Relaxed crystal structures

InTaO4 (C2/m), relaxed in r2SCAN:
{"group": "C2/m", "cell": {"a": 13.257, "b": 3.89, "c": 6.948, "beta": 107.41}, "sites": [["In", "4i", 0.1928, 0, 0.295], ["Ta", "4i", 0.0995, 0, 0.713], ["O", "4i", 0.0511, 0, 0.373], ["O", "4i", 0.1311, 0, -0.0138], ["O", "4i", 0.2464, 0, 0.6476], ["O", "4i", 0.3739, 0, 0.3069]]}
